Relaxed structures: I4/mmm In(110) on P21/m ZrS3(001)

10 cells of In(110) on 6 of ZrS3(001), with [2-2-1] along [100]; the film is strained by +3.6% and −1.8% in the plane and −1.4% along its normal. The learned potential PET-MAD placed the film on the substrate, for up to three pairs of terminations. DFT then relaxed up to 6 Å on each side of the interface, with the rest of the substrate held and the rest of the film rigid, and the same atoms of each slab alone.

The interface (In50S108Zr36), relaxed in r2SCAN+rVV10:
194
Lattice="0 10.2858 0 -10.9101 0 0 0 0 50.4" pbc="T T F"
S -10.007 1.978 7.264
S -6.37 1.978 7.264
S -2.734 1.978 7.264
S -10 5.057 7.257
S -6.364 5.057 7.257
S -2.727 5.057 7.257
S -10.007 7.121 7.264
S -6.37 7.121 7.264
S -2.734 7.121 7.264
S -10 10.2 7.257
S -6.364 10.2 7.257
S -2.727 10.2 7.257
Zr -8.184 0.947 8.833
Zr -4.548 0.947 8.833
Zr -0.911 0.947 8.833
Zr -8.184 6.089 8.833
Zr -4.548 6.089 8.833
Zr -0.911 6.089 8.833
S -8.183 3.518 9.745
S -4.546 3.518 9.745
S -0.909 3.518 9.745
S -8.183 8.661 9.745
S -4.546 8.661 9.745
S -0.909 8.661 9.745
S -10.002 0.942 10.697
S -6.365 0.942 10.697
S -2.728 0.942 10.697
S -10.002 6.085 10.697
S -6.365 6.085 10.697
S -2.728 6.085 10.697
Zr -10.001 3.515 11.608
Zr -6.364 3.515 11.608
Zr -2.728 3.515 11.608
Zr -10.001 8.658 11.608
Zr -6.364 8.658 11.608
Zr -2.728 8.658 11.608
S -8.183 2.474 13.168
S -4.546 2.474 13.168
S -0.909 2.474 13.168
S -8.183 4.537 13.188
S -4.546 4.537 13.188
S -0.909 4.537 13.188
S -8.183 7.617 13.168
S -4.546 7.617 13.168
S -0.909 7.617 13.168
S -8.183 9.68 13.188
S -4.546 9.68 13.188
S -0.909 9.68 13.188
S -10.001 1.086 16.208
S -6.364 1.086 16.208
S -2.728 1.086 16.208
S -10.001 3.149 16.228
S -6.364 3.149 16.228
S -2.728 3.149 16.228
S -10.001 6.229 16.208
S -6.364 6.229 16.208
S -2.728 6.229 16.208
S -10.001 8.292 16.228
S -6.364 8.292 16.228
S -2.728 8.292 16.228
Zr -8.183 2.108 17.788
Zr -4.546 2.108 17.788
Zr -0.909 2.108 17.788
Zr -8.183 7.251 17.788
Zr -4.546 7.251 17.788
Zr -0.909 7.251 17.788
S -8.183 4.681 18.685
S -4.546 4.681 18.685
S -0.909 4.681 18.685
S -8.183 9.824 18.685
S -4.546 9.824 18.685
S -0.909 9.824 18.685
S -10.001 2.108 19.657
S -6.364 2.108 19.657
S -2.728 2.108 19.657
S -10.001 7.251 19.657
S -6.364 7.251 19.657
S -2.728 7.251 19.657
Zr -10.001 4.681 20.555
Zr -6.364 4.681 20.555
Zr -2.728 4.681 20.555
Zr -10.001 9.823 20.555
Zr -6.364 9.823 20.555
Zr -2.728 9.823 20.555
S -8.183 0.56 22.134
S -4.546 0.56 22.134
S -0.909 0.56 22.134
S -8.183 3.64 22.114
S -4.546 3.64 22.114
S -0.909 3.64 22.114
S -8.183 5.703 22.134
S -4.546 5.703 22.134
S -0.909 5.703 22.134
S -8.183 8.783 22.114
S -4.546 8.783 22.114
S -0.909 8.783 22.114
S -10.001 2.251 25.154
S -6.364 2.251 25.154
S -2.728 2.251 25.154
S -10.001 4.315 25.174
S -6.364 4.315 25.174
S -2.728 4.315 25.174
S -10.001 7.394 25.154
S -6.364 7.394 25.154
S -2.728 7.394 25.154
S -10.001 9.458 25.174
S -6.364 9.458 25.174
S -2.728 9.458 25.174
Zr -8.183 3.274 26.734
Zr -4.546 3.274 26.734
Zr -0.909 3.274 26.734
Zr -8.183 8.417 26.734
Zr -4.546 8.417 26.734
Zr -0.909 8.417 26.734
S -8.183 5.844 27.647
S -4.537 5.848 27.633
S -0.916 5.849 27.634
S -8.188 0.703 27.716
S -4.518 0.706 27.662
S -0.935 0.699 27.668
S -9.991 3.275 28.599
S -6.378 3.284 28.592
S -2.725 3.294 28.57
S -9.992 8.408 28.596
S -6.373 8.413 28.592
S -2.731 8.4 28.576
Zr -6.276 0.714 29.549
Zr -10.026 5.848 29.491
Zr -6.329 5.849 29.488
Zr -2.726 5.846 29.535
Zr -10.097 0.696 29.561
Zr -2.734 0.7 29.622
S -0.926 2.09 30.927
S -4.528 2.154 30.879
S -0.914 9.541 30.93
S -4.556 9.613 30.936
S -4.558 4.713 31.037
S -0.897 4.716 31.01
S -4.552 6.99 31.031
S -0.909 6.994 31.037
S -8.172 4.804 31.085
S -8.184 6.877 31.077
S -8.183 9.937 31.102
S -8.172 1.718 31.155
In -1.144 0.642 33.107
In -4.334 0.814 33.104
In -10.748 3.829 33.555
In -5.918 4.764 33.745
In -5.157 7.711 33.713
In -1.734 6.964 33.782
In -7.791 9.182 33.953
In -6.951 1.942 34.055
In -2.839 4.051 34.221
In -9.395 6.499 34.242
In -9.803 1.108 35.094
In -2.957 9.424 35.39
In -8.427 3.835 36.207
In -10.733 8.571 36.177
In -1.693 1.931 36.379
In -4.973 3.08 36.392
In -0.67 5.214 36.444
In -3.975 6.255 36.358
In -7.232 6.973 36.426
In -5.944 10.232 36.434
In -3.948 0.96 38.61
In -7.221 1.989 38.61
In -10.494 3.017 38.61
In -2.857 4.046 38.61
In -6.13 5.075 38.61
In -9.403 6.103 38.61
In -1.766 7.132 38.61
In -5.039 8.16 38.61
In -8.312 9.189 38.61
In -0.675 10.217 38.61
In -9.404 0.954 40.908
In -1.767 1.982 40.908
In -5.04 3.011 40.908
In -8.313 4.039 40.908
In -0.676 5.068 40.908
In -3.949 6.096 40.908
In -7.222 7.125 40.908
In -10.495 8.153 40.908
In -2.858 9.182 40.908
In -6.131 10.211 40.908
In -3.949 0.956 43.228
In -7.222 1.985 43.228
In -10.495 3.013 43.228
In -2.858 4.042 43.228
In -6.131 5.07 43.228
In -9.404 6.099 43.228
In -1.767 7.128 43.228
In -5.04 8.156 43.228
In -8.313 9.185 43.228
In -0.676 10.213 43.228

The strained slab of I4/mmm In(110) alone (In50), relaxed in r2SCAN+rVV10:
50
Lattice="0 10.2858 0 -10.9101 0 0 0 0 22.4" pbc="T T F"
In -3.949 0.902 6.596
In -7.203 1.911 6.577
In -10.499 2.955 6.585
In -2.804 3.979 6.59
In -6.119 4.995 6.591
In -9.409 6.041 6.586
In -1.762 7.078 6.577
In -5.04 8.089 6.59
In -8.302 9.11 6.581
In -0.669 10.151 6.601
In -9.38 0.909 8.894
In -1.749 1.939 8.916
In -5.023 2.965 8.909
In -8.303 3.988 8.894
In -0.653 5.038 8.914
In -3.927 6.044 8.9
In -7.209 7.07 8.905
In -10.473 8.113 8.91
In -2.847 9.134 8.903
In -6.119 10.159 8.91
In -3.878 0.995 11.206
In -7.151 2.023 11.206
In -10.424 3.052 11.206
In -2.787 4.08 11.206
In -6.06 5.109 11.206
In -9.333 6.138 11.206
In -1.696 7.166 11.206
In -4.969 8.195 11.206
In -8.242 9.223 11.206
In -0.605 10.252 11.206
In -9.334 0.988 13.503
In -1.697 2.017 13.503
In -4.97 3.045 13.503
In -8.243 4.074 13.503
In -0.606 5.102 13.503
In -3.879 6.131 13.503
In -7.152 7.16 13.503
In -10.425 8.188 13.503
In -2.788 9.217 13.503
In -6.061 10.245 13.503
In -3.879 0.991 15.823
In -7.152 2.019 15.823
In -10.425 3.048 15.823
In -2.788 4.076 15.823
In -6.061 5.105 15.823
In -9.334 6.133 15.823
In -1.697 7.162 15.823
In -4.97 8.191 15.823
In -8.243 9.219 15.823
In -0.606 10.248 15.823
